Relaxed structures: IrMg on amorphous ZrO2

The learned potential PET-MAD made the oxide and the electrode by melting and quenching. DFT then relaxed the atoms toward forces of 0.1 eV/Å.

A periodic stack of oxide and electrode (Ir33Mg32O84Zr42), relaxed in r2SCAN:
191
Lattice="10.5 0 0 0 10.5 0 0 0 25.011" pbc="T T T"
Zr 9.544 0.436 0.096
O 0.296 9.345 0.179
Zr 7.304 3.096 0.396
O 3.142 4.174 0.367
O 5.735 10.074 0.506
Zr 9.645 5.763 0.554
O 3.157 1.289 0.809
O 3.535 6.685 0.836
O 0.893 6.673 0.909
O 6.08 7.426 1.197
O 0.672 4.061 1.258
O 0.591 1.444 1.37
O 5.75 4.63 1.381
O 2.86 9.202 1.443
O 8.417 1.647 1.586
O 5.918 2.111 1.598
O 8.519 4.366 1.559
Zr 2.266 5.347 1.798
O 8.409 9.646 1.816
Zr 6.743 0.298 2.143
O 8.939 6.865 2.13
Zr 4.394 8.015 2.302
Zr 2.229 0.492 2.414
Zr 9.909 2.819 2.627
Zr 7.061 5.992 2.611
Zr 5.268 3.345 3.1
O 3.299 4.301 3.245
O 5.561 9.493 3.195
Zr 9.215 8.531 3.331
O 2.634 6.962 3.407
O 3.717 1.704 3.506
O 5.157 6.527 3.476
O 0.478 9.78 3.616
O 1.206 1.937 3.797
O 6.829 4.343 3.762
O 10.205 4.333 3.872
O 6.249 1.397 3.984
O 3.108 9.668 3.954
O 7.653 7.308 4.14
O 9.076 1.773 4.287
Zr 4.633 0.257 4.72
O 0.014 7.331 4.764
O 8.371 9.651 4.82
Zr 3.805 5.881 4.908
Zr 1.749 8.413 4.895
Zr 2.673 2.938 5.048
Zr 0.153 0.795 5.278
O 4.627 3.989 5.295
Zr 10.274 5.431 5.448
Zr 7.596 1.076 5.601
O 1.969 4.792 5.562
Zr 6.921 8.214 5.774
O 6.056 10.035 5.972
O 3.024 7.404 6.085
O 3.78 1.402 6.229
O 5.617 6.632 6.208
O 1.371 9.908 6.215
O 1.26 2.206 6.393
O 8.47 5.351 6.372
O 6.663 2.539 6.533
O 9.245 0.841 6.831
Zr 6.385 4.606 6.785
Mg 2.295 0.691 7.495
Mg 5.108 1.999 7.746
Mg 4.147 7.098 7.756
Mg 1.385 3.732 8.01
Mg 9.251 5.326 8.224
Mg 8.642 9.532 8.151
Mg 9.399 2 8.448
Ir 4.939 4.504 8.935
Ir 5.914 0.097 9.442
Ir 7.436 3.797 9.618
Mg 1.664 8.924 9.615
Ir 1.18 1.257 9.806
Mg 6.369 6.498 9.864
Ir 9.635 7.835 10.017
Ir 4.322 8.735 9.987
Ir 3.563 0.684 10.138
Ir 10.339 3.665 10.237
Mg 1.048 5.976 10.229
Ir 3.641 6.294 10.224
Ir 2.81 3.263 10.251
Ir 7.813 1.345 10.381
Ir 9.86 10.278 10.427
Ir 5.335 2.511 10.461
Ir 8.73 5.685 10.687
Mg 7.405 8.916 11.024
Mg 4.823 4.798 12.052
Mg 5.649 0.246 12.207
Mg 0.298 1.908 12.199
Ir 5.222 7.772 12.17
Ir 1.933 4.461 12.295
Mg 7.309 3.052 12.477
Mg 2.614 9.984 12.468
Ir 8.461 0.408 12.632
Mg 10.054 8.604 12.597
Mg 2.789 6.909 12.716
Mg 7.563 6.512 12.848
Mg 3.453 2.295 12.874
Mg 9.822 4.806 12.951
Ir 4.173 8.668 14.312
Mg 7.082 9.015 14.346
Ir 1.005 3.311 14.427
Ir 1.329 0.76 14.474
Ir 9.397 1.871 14.528
Ir 3.407 4.645 14.475
Ir 1.425 8.425 14.498
Ir 4.551 0.612 14.631
Ir 6.946 1.272 14.571
Ir 1.164 5.931 14.575
Mg 5.492 6.333 14.634
Ir 7.509 4.644 14.848
Ir 9.385 7.238 14.833
Ir 5.435 3.332 14.873
Mg 9.752 9.888 15.411
Mg 2.97 2.28 15.919
Ir 9.756 4.638 15.852
Mg 3.13 7.018 16.181
Mg 2.674 9.956 16.25
Ir 5.569 8.283 16.562
Ir 0.206 2.192 16.728
Mg 7.666 6.673 16.728
Mg 7.854 2.691 16.802
Ir 1.891 4.605 16.774
Mg 6.026 0.328 16.997
Mg 4.577 4.557 16.967
Mg 0.466 7.001 17.026
O 2.803 0.245 18.028
O 2.364 7.701 17.991
O 7.149 1.393 18.235
Zr 10.162 4.394 18.615
O 1.697 3.973 18.82
O 4.62 5.186 18.832
O 7.372 6.559 18.772
O 10.074 2.179 18.896
O 8.111 3.892 18.868
O 5.155 10.09 18.885
Zr 1.599 1.603 18.996
O 0.184 6.472 18.991
Zr 6.446 8.373 19.031
Zr 2.649 5.814 19.116
Zr 3.192 9.116 19.229
Zr 6.494 4.966 19.56
O 3.458 2.297 19.843
O 1.142 10.002 19.841
Zr 8.173 1.998 19.865
O 8.616 8.899 19.914
Zr 5.085 1.124 20.162
O 6.092 2.984 20.24
Zr 0.023 8.185 20.177
O 4.766 7.874 20.271
O 2.15 7.631 20.671
O 6.971 0.487 20.877
O 10.409 4.256 20.994
O 2.603 4.99 21.071
O 3.441 10.118 21.077
O 1.36 1.923 21.202
O 9.443 1.071 21.346
O 6.676 5.371 21.473
O 9.873 6.799 21.602
Zr 3.027 3.084 21.772
O 8.142 3.161 21.758
Zr 8.361 9.828 21.819
Zr 1.454 0.053 22.043
O 10.412 9.244 22.042
O 4.811 1.791 22.065
Zr 0.986 5.621 22.186
Zr 3.859 8.139 22.197
Zr 10.026 2.757 22.422
Zr 6.238 3.335 22.385
O 7.443 8.034 22.383
Zr 8.193 6.167 22.649
O 4.421 4.251 22.96
O 5.285 9.563 23.042
O 1.41 3.751 23.166
O 2.281 6.931 23.285
O 2.886 1.697 23.385
O 2.689 9.485 23.449
O 9.836 5.182 23.59
O 5.116 7.104 23.583
O 0.471 1.137 23.664
O 8.128 10.04 23.933
Zr 4.607 0.695 23.998
O 6.185 2.021 24.04
O 6.86 4.631 23.984
O 8.986 2.473 24.302
Zr 6.645 8.472 24.377
Zr 4.782 5.363 24.635
O 8.186 6.943 24.563
Zr 1.794 2.558 24.917
Zr 1.877 8.239 24.938

A periodic stack of oxide and electrode (Ir33Mg32O84Zr42), relaxed in r2SCAN:
191
Lattice="10.5 0 0 0 10.5 0 0 0 26.2799" pbc="T T T"
Zr 6.662 8.405 0.199
Zr 7.585 1.684 0.349
Zr 3.658 10.286 0.378
Zr 3.29 3.221 0.667
O 7.111 3.787 0.842
O 9.877 4.775 0.934
O 5.502 6.798 0.911
O 6.808 10.285 0.982
O 9.474 2.274 1.117
O 1.464 2.536 1.133
Zr 9.272 6.629 1.263
O 1.775 10.249 1.358
O 4.244 1.463 1.499
O 2.434 7.485 1.514
O 7.819 8.15 1.927
O 9.9 10.32 1.914
O 3.785 4.444 2.115
O 4.39 9.358 2.131
Zr 4.143 7.265 2.438
O 7.561 1.636 2.465
Zr 8.536 3.592 2.542
Zr 0.71 1.441 2.618
Zr 7.991 10.068 2.698
O 10.356 7.453 2.832
Zr 1.404 8.692 2.788
O 8.378 5.673 2.932
Zr 4.718 0.713 3.398
O 10.199 2.858 3.631
O 2.511 1.912 3.679
O 4.875 6.093 3.872
O 6.363 10.141 4.013
O 2.806 7.976 4.077
O 0.935 10.284 4.125
O 5.243 2.512 4.226
Zr 4.101 4.32 4.153
Zr 9.088 6.947 4.443
O 7.91 3.332 4.532
O 8.78 9.273 4.537
O 2.348 4.878 4.847
O 3.755 10.421 4.97
O 9.957 5.286 5.122
Zr 2.264 1.246 5.588
O 0.256 7.718 5.645
Zr 9.716 3.302 5.73
O 7.633 7.165 5.777
O 5.284 8.112 5.823
Zr 6.522 2.866 5.885
Zr 6.972 9.434 5.91
O 0.125 1.443 6.038
O 5.381 4.54 6
Zr 3.291 8.599 6.045
Zr 10.342 9.744 5.967
Zr 1.246 5.815 6.114
O 6.684 0.939 6.489
O 3.385 2.371 6.64
Zr 6.093 6.345 6.787
O 1.856 9.947 6.78
O 8.18 3.528 7.027
O 0.601 4.173 7.105
O 2.615 6.912 7.118
O 8.742 9.531 7.141
Ir 5.302 8.597 7.957
Mg 6.217 0.636 8.393
Mg 3.745 2.732 8.491
Mg 2.944 10.205 8.771
Mg 0.876 3.491 8.915
Mg 8.261 4.378 8.854
Mg 8.271 8.57 8.851
Mg 3.291 7.096 9.089
Ir 6.431 6.606 9.407
Ir 5.582 4.175 9.808
Mg 9.907 1.332 10.155
Ir 5.424 9.109 10.327
Ir 7.294 2.435 10.442
Ir 4.835 1.448 10.517
Ir 2.056 1.569 10.492
Ir 1.284 9.009 10.546
Mg 10.433 6.688 10.684
Ir 7.474 10.481 10.652
Mg 3.022 4.075 11.001
Ir 10.122 3.997 11.143
Ir 9.506 9.45 11.328
Ir 4.973 6.012 11.464
Mg 7.698 4.953 11.611
Ir 3.422 9.947 11.586
Ir 2.749 7.337 11.746
Mg 7.341 7.979 11.949
Mg 5.569 3.325 12.411
Ir 0.963 0.121 12.605
Mg 8.632 2.063 12.676
Ir 1.372 5.409 12.662
Mg 5.915 0.325 12.813
Ir 3.471 1.77 12.829
Mg 1.006 2.695 13.112
Ir 4.975 8.169 13.071
Ir 9.48 4.59 13.613
Ir 3.211 4.174 13.761
Mg 0.586 8.091 13.776
Ir 9.12 10.038 13.772
Mg 5.701 5.675 14.053
Mg 3.35 9.877 14.248
Mg 3.067 6.902 14.516
Ir 6.734 9.02 14.61
Ir 7.472 3.497 14.778
Mg 8.426 6.961 14.798
Ir 7.47 0.992 15.034
Ir 1.007 0.43 15.106
Mg 4.987 2.199 15.115
Mg 0.983 4.941 15.32
Mg 9.915 2.439 15.68
Ir 2.36 2.65 15.689
Ir 3.994 4.78 16.075
Mg 5.324 7.585 16.342
Ir 1.765 8.706 16.271
Mg 9.458 9.564 16.304
Ir 8.957 4.87 16.463
Ir 10.471 7.031 16.546
Ir 3.191 0.463 16.633
Ir 6.353 4.874 16.579
Ir 5.761 10.406 16.736
Mg 7.294 2.409 17.359
Mg 2.522 6.423 17.439
Mg 4.244 2.693 17.89
Mg 8.088 6.912 18.013
Mg 3.719 9.22 18.392
Mg 1.433 1.24 18.615
Zr 10.341 4.943 18.684
Zr 6.699 10.097 19.008
O 0.174 2.873 19.144
O 1.656 5.883 19.105
O 7.423 8.202 19.438
O 7.523 1.649 19.468
O 9.022 6.016 19.727
O 4.737 3.028 19.777
O 10.446 0.098 19.877
O 5.037 10.27 20.018
O 2.934 8.625 20.099
Zr 9.408 1.847 20.294
O 2.51 1.581 20.397
Zr 6.421 3.148 20.826
Zr 2.404 6.708 20.753
O 3.995 5.544 20.885
Zr 3.07 3.447 21.112
Zr 7.822 6.929 21.081
Zr 3.487 10.358 21.215
O 8.733 3.425 21.279
O 6.741 5.047 21.324
O 1.557 4.806 21.539
Zr 10.382 9.592 21.642
O 1.034 7.848 21.838
O 5.984 7.419 21.955
O 8.833 8.379 22.087
O 9.354 0.838 22.194
O 4.774 3.623 22.287
O 1.651 10.327 22.437
O 6.91 2.274 22.648
O 6.583 10.142 22.61
Zr 5.165 5.703 22.681
O 4.096 1.075 22.811
O 3.725 8.899 22.791
O 8.536 6.047 23.002
O 2.384 3.011 23.094
Zr 8.363 3.989 23.227
O 3.048 6.392 23.19
Zr 5.589 8.719 23.529
Zr 7.919 0.576 23.693
Zr 1.586 4.952 23.666
Zr 1.924 8.251 23.655
Zr 2.174 1.17 23.898
O 10.384 9.24 23.946
Zr 5.114 2.464 24.007
O 10.257 4.198 23.979
O 6.503 4.426 24.04
Zr 9.199 7.542 24.224
O 0.66 6.725 24.296
O 5.513 6.749 24.452
O 7.507 8.795 24.612
O 8.556 2.684 24.865
O 6.35 1.271 25
O 0.615 1.416 25.099
O 2.173 9.711 25.147
O 3.568 1.529 25.358
O 4.626 3.916 25.523
O 1.912 4.15 25.531
O 4.947 9.193 25.533
O 8.79 0.27 25.603
Zr 10.499 3.281 25.905
Zr 6.16 5.24 25.948
O 7.914 6.535 25.907
Zr 0.103 10.051 26.073
O 10 8.116 26.27

A periodic stack of oxide and electrode (Ir33Mg32O84Zr42), relaxed in r2SCAN:
191
Lattice="10.5 0 0 0 10.5 0 0 0 25.0317" pbc="T T T"
O 4.543 10.379 0.025
Zr 8.008 2.557 0.147
Zr 6.316 6.45 0.084
Zr 2.01 5.637 0.208
O 0.738 0.967 0.393
O 6.091 1.806 0.692
Zr 2.199 2.387 0.677
O 4.383 6.726 0.817
O 8.454 0.685 0.887
O 6.519 4.521 0.905
O 2.058 7.535 1.073
O 8.012 6.722 1.219
O 6.569 9.013 1.224
O 0.365 5.707 1.745
O 9.353 9.046 1.746
Zr 5.028 3.503 1.785
O 2.621 4.262 1.77
O 3.644 1.469 1.88
Zr 5.515 0.26 2.037
Zr 10.07 0.656 2.137
O 8.752 2.92 2.061
Zr 8.933 5.043 2.152
Zr 0.43 7.771 2.427
O 3.927 9.259 2.372
O 1.154 2.059 2.581
O 1.075 9.808 2.717
Zr 4.012 7.312 2.855
Zr 7.604 8.165 2.94
O 6.015 6.9 2.985
O 5.804 2.147 3.1
Zr 2.581 0.587 3.465
O 9.319 7.049 3.454
O 6.798 10.059 3.489
O 4.737 4.463 3.578
Zr 1.574 3.987 3.652
O 7.543 4.612 3.748
O 2.043 7.318 3.655
O 10.105 4.077 3.845
O 9.404 0.988 4.013
O 2.829 2.552 4.353
Zr 8.479 2.794 4.403
O 4.311 0.457 4.587
Zr 4.833 2.672 4.91
Zr 6.201 5.746 4.876
O 4.302 6.928 4.899
O 7.21 8.112 5.056
O 1.655 0.169 5.245
O 1.988 4.999 5.312
O 6.835 1.734 5.427
Zr 2.277 6.906 5.596
Zr 6.652 10.196 5.561
O 0.381 7.679 6.05
Zr 10.334 0.626 6.109
O 9.5 2.501 6.147
O 5.592 4.207 6.06
O 7.825 5.862 6.174
Zr 8.844 7.612 6.436
O 8.616 9.934 6.437
Zr 3.19 0.188 6.653
O 5.151 9.863 6.816
O 4.015 2.1 6.91
O 2.882 8.388 6.949
Mg 4.713 8.155 7.747
Mg 1.058 8.42 7.821
Mg 5.245 3.439 7.878
Mg 9.81 2.772 8.114
Mg 7.734 5.343 8.052
Ir 1.002 0.474 8.42
Mg 2.515 2.626 8.475
Mg 8.762 10.073 8.613
Ir 9.343 7.346 9.057
Ir 6.964 8.015 9.068
Ir 5.46 6.066 9.435
Mg 2.85 6.223 9.684
Ir 9.426 4.576 9.879
Ir 6.67 3.924 10.022
Ir 8.042 1.714 10.136
Mg 3.244 10.346 10.087
Ir 4.036 3.908 10.248
Ir 0.558 9.14 10.227
Ir 6.554 9.986 10.475
Ir 5.481 1.739 10.602
Ir 1.456 4.158 10.614
Mg 0.185 1.689 10.757
Ir 4.762 8.088 10.873
Ir 0.328 6.521 10.978
Mg 7.789 6.395 11.162
Ir 2.331 8.011 11.527
Mg 8.911 9.45 11.526
Ir 2.841 2.094 11.588
Mg 8.434 3.429 12.052
Mg 5.152 5.79 12.157
Mg 1.728 10.344 12.633
Mg 4.502 0.141 12.693
Mg 7.301 0.816 12.668
Ir 6.549 8.63 12.689
Mg 5.285 3.026 12.825
Ir 0.64 3.353 12.905
Ir 9.617 5.574 12.95
Mg 2.116 5.683 13.066
Mg 0.16 7.951 13.401
Ir 4.086 8.062 13.377
Mg 10.058 1.215 13.909
Ir 6.921 4.717 14.009
Mg 2.817 2.401 14.152
Ir 7.802 7.094 14.21
Ir 8.543 9.639 14.353
Ir 9.192 3.588 14.638
Ir 7.134 2.149 14.925
Ir 2.97 9.813 14.966
Mg 5.987 9.722 15.08
Mg 5.202 6.483 15.155
Ir 2.322 7.43 15.311
Mg 0.021 5.932 15.518
Ir 0.38 9.55 15.456
Ir 0.976 3.334 15.608
Ir 5.085 3.819 15.648
Ir 2.788 4.955 15.584
Ir 4.514 1.227 15.796
Ir 1.747 1.107 16.269
Mg 9.262 1.06 16.49
Mg 7.608 4.598 16.487
Mg 8.451 8.176 16.616
Mg 3.157 3.09 17.528
Zr 6.278 1.726 17.571
Mg 0.99 8.537 17.619
Mg 3.155 6.665 17.747
Mg 3.557 10.338 17.846
O 8.158 0.761 18.122
O 7.305 3.632 18.199
O 5.175 6.726 18.342
O 3.039 4.842 18.746
O 7.843 8.285 18.731
O 4.806 2.743 18.866
Zr 5.355 4.752 18.854
O 5.409 0.06 18.973
O 1.551 7.144 19.056
O 0.455 9.97 19.104
Zr 5.642 8.47 19.239
O 0.243 3.173 19.35
O 9.566 5.411 19.475
Zr 8.936 10.005 19.531
Zr 1.194 5.021 19.608
O 2.919 0.303 19.832
Zr 8.667 3.478 19.761
Zr 1.078 1.398 20.23
O 7.079 5.065 20.221
Zr 2.169 8.835 20.249
Zr 8.412 6.821 20.448
O 9.361 1.35 20.527
Zr 4.506 1.485 20.482
O 2.714 2.655 20.587
O 6.732 2.359 20.721
O 4.173 8.34 20.71
O 9.75 8.293 20.799
O 4.646 5.135 20.889
O 6.533 7.631 21.022
O 7.559 10.064 21.128
O 1.181 4.764 21.585
O 1.095 10.118 21.609
O 8.604 3.725 21.835
O 2.046 7.418 21.79
Zr 6.268 4.158 21.969
O 4.98 0.317 22.149
Zr 7.949 1.378 22.123
O 0.823 2.212 22.15
Zr 3.981 6.628 22.096
O 4.552 2.887 22.245
O 9.245 6.319 22.263
Zr 6.169 9.102 22.456
Zr 2.537 3.407 22.555
Zr 0.225 7.891 22.666
Zr 10.018 4.597 23.168
O 5.916 5.615 23.277
Zr 0.733 0.554 23.427
O 6.769 2.683 23.42
O 3.085 5.413 23.45
O 4.56 8.06 23.453
O 9.284 1.755 23.642
O 7.071 0.073 23.653
O 2.678 1.537 23.738
O 9.777 9.403 23.656
O 7.209 7.95 23.845
Zr 4.959 1.557 23.934
O 0.511 6.347 24.018
O 1.85 9.211 23.953
O 1.237 3.799 24.368
O 4.035 3.187 24.938
O 8.987 4.387 24.864
Zr 3.405 8.764 25.002
Zr 8.184 9.359 24.988

A periodic stack of oxide and electrode (Ir33Mg32O84Zr42), relaxed in r2SCAN:
191
Lattice="10.5 0 0 0 10.5 0 0 0 25.899" pbc="T T T"
O 2.792 0.801 0.284
Zr 3.556 7.469 0.33
Zr 8.327 9.448 0.425
Zr 9.976 4.176 0.453
Zr 6.93 5.921 0.515
O 1.295 3.066 0.58
O 8.575 2.5 0.786
O 1.855 8.45 0.848
O 0.701 5.606 1.03
O 4.343 9.282 1.026
Zr 6.52 2.592 1.116
O 5.037 6.332 1.103
O 7.123 7.952 1.349
O 0.318 0.545 1.365
O 3.341 4.129 1.606
O 9.672 8.222 1.603
O 5.351 1.116 1.933
O 6.241 4.41 1.933
O 8.489 5.599 1.896
Zr 2.427 10.211 1.989
Zr 0.975 7.115 2.216
O 8.002 10.385 2.242
Zr 5.97 9.657 2.493
Zr 9.378 1.424 2.573
O 10.127 3.396 2.601
O 3.269 7.205 2.586
Zr 1.745 3.444 2.816
Zr 4.349 5.313 2.905
O 2.405 1.484 3.084
Zr 8.414 7.58 3.134
O 7.497 2.369 3.188
Zr 7.806 4.408 3.515
O 1.849 5.381 3.485
O 3.961 9.863 3.512
O 1.489 9.116 3.575
O 10.351 7.079 3.852
O 6.392 8.101 3.855
O 3.83 3.473 4.055
O 5.99 5.017 4.229
O 6.195 0.223 4.437
Zr 4.125 1.391 4.441
O 9.539 1.223 4.616
O 8.294 6.05 4.607
Zr 3.449 8.07 4.566
O 8.728 8.887 4.766
O 1.169 3.403 4.929
O 3.895 6.092 4.892
Zr 0.252 8.743 5.11
Zr 7.476 1.629 5.298
O 8.191 3.611 5.441
Zr 1.703 5.296 5.56
O 5.56 2.396 5.706
O 1.851 7.521 5.72
Zr 4.938 4.36 5.833
Zr 6.801 8.917 5.75
O 2.854 1.132 5.886
Zr 0.711 1.726 6.01
O 4.706 8.615 6.106
O 0.756 10.123 6.402
Zr 8.357 5.429 6.539
O 7.495 0.144 6.738
O 10.467 5.492 6.656
O 3.133 4.539 6.82
O 7.463 7.359 6.848
O 6.418 4.791 7.117
Mg 2.302 0.192 7.67
Mg 4.005 8.112 7.91
Mg 8.497 0.547 8.416
Ir 0.57 2.182 8.544
Mg 0.175 4.801 8.588
Mg 3.241 4.147 8.75
Mg 7.061 7.104 8.794
Mg 6.627 3.89 8.871
Mg 5.307 0.472 9.199
Mg 9.935 7.755 9.392
Ir 8.862 2.811 9.724
Ir 2.75 1.664 9.922
Ir 2.911 6.933 9.953
Ir 3.026 9.665 9.956
Ir 8.663 5.501 10.061
Ir 5.268 8.223 10.234
Ir 5.115 5.594 10.322
Ir 7.587 9.262 10.533
Mg 0.138 0.331 10.621
Ir 4.947 2.813 10.613
Ir 7.255 1.183 10.895
Ir 0.773 5.944 11.03
Ir 0.716 3.166 11.097
Ir 1.254 8.45 11.329
Mg 2.904 4.444 11.474
Ir 7.337 3.866 11.578
Ir 9.302 7.99 11.947
Mg 4.784 10.489 11.904
Mg 6.938 6.682 12.047
Mg 3.937 7.22 12.407
Mg 2.335 1.625 12.575
Mg 9.185 2.187 12.716
Ir 5.147 4.566 12.691
Mg 9.476 5.08 12.656
Ir 2.644 9.523 13.092
Mg 7.51 9.847 13.146
Mg 6.173 2.065 13.374
Mg 1.154 7.111 13.704
Mg 1.317 3.964 13.773
Mg 10.291 9.799 13.845
Ir 8.868 7.144 14.294
Ir 3.865 3.374 14.434
Mg 7.304 4.678 14.455
Ir 3.984 0.777 14.593
Ir 4.445 5.861 14.774
Mg 4.372 8.709 15.024
Ir 8.441 0.989 15.093
Ir 9.905 2.952 15.337
Ir 6.486 7.139 15.258
Ir 1.877 1.997 15.518
Ir 10.303 5.41 15.488
Ir 1.814 9.9 15.473
Ir 8.08 9.118 15.744
Mg 6.103 0.384 15.979
Ir 2.485 7.281 16.033
Ir 0.005 8.123 16.119
Ir 2.684 4.709 16.411
Ir 10.468 0.661 16.88
Mg 3.972 2.421 16.972
Mg 8.268 6.282 17.082
Mg 4.765 6.521 17.309
Mg 0.691 3.194 17.494
Mg 0.956 6.287 17.854
Mg 1.857 9.13 18.008
Mg 9.096 9.151 18.087
O 3.74 2.607 18.955
O 7.937 5.524 19.025
O 0.739 4.415 19.088
Zr 2.971 4.518 19.053
O 4.564 5.839 19.269
O 0.273 9.087 19.279
O 5.919 7.854 19.53
O 3.268 9.578 19.467
Zr 10.211 0.726 19.593
O 2.055 6.967 19.578
O 8.271 10.197 19.626
O 8.825 2.463 19.977
Zr 9.506 4.502 19.988
Zr 3.46 1.001 20.128
Zr 3.863 7.692 20.281
O 5.681 0.913 20.383
Zr 6.443 5.799 20.385
Zr 6.571 9.52 20.389
O 1.356 1.796 20.459
O 6.188 3.87 20.735
O 10.004 6.32 20.766
Zr 0.598 7.982 20.94
Zr 7.173 2.14 21.092
O 2.76 4.386 21.272
O 10.44 9.918 21.562
O 4.836 9.051 21.654
O 10.065 3.886 21.877
O 7.451 8.604 21.944
O 5.012 6.458 21.978
O 2.453 7.934 21.954
O 3.266 0.956 22.052
Zr 1.508 3.185 22.139
O 7.688 5.609 22.128
O 8.085 0.782 22.483
O 10.1 7.715 22.92
O 7.134 2.956 22.989
Zr 9.725 5.729 23.028
Zr 9.106 9.527 23.009
Zr 3.14 9.693 23.03
O 1.237 5.307 23.184
Zr 3.12 6.016 23.187
Zr 6.237 4.715 23.445
Zr 5.957 8.242 23.399
O 4.27 4.38 23.652
O 2.084 2.592 24.013
O 4.965 10.018 24.027
O 3.833 7.834 24.141
O 1.59 10.226 24.052
Zr 8.24 1.9 24.374
O 6.26 6.52 24.5
O 7.625 8.828 24.483
O 10.026 2.791 24.613
O 9.505 0.179 24.742
O 9.124 5.477 24.918
O 2.906 5.737 25.241
Zr 0.916 1.204 25.279
O 6.902 4.095 25.318
Zr 3.139 3.671 25.496
O 6.904 0.981 25.56
O 4.8 2.579 25.712
Zr 4.874 0.477 25.8
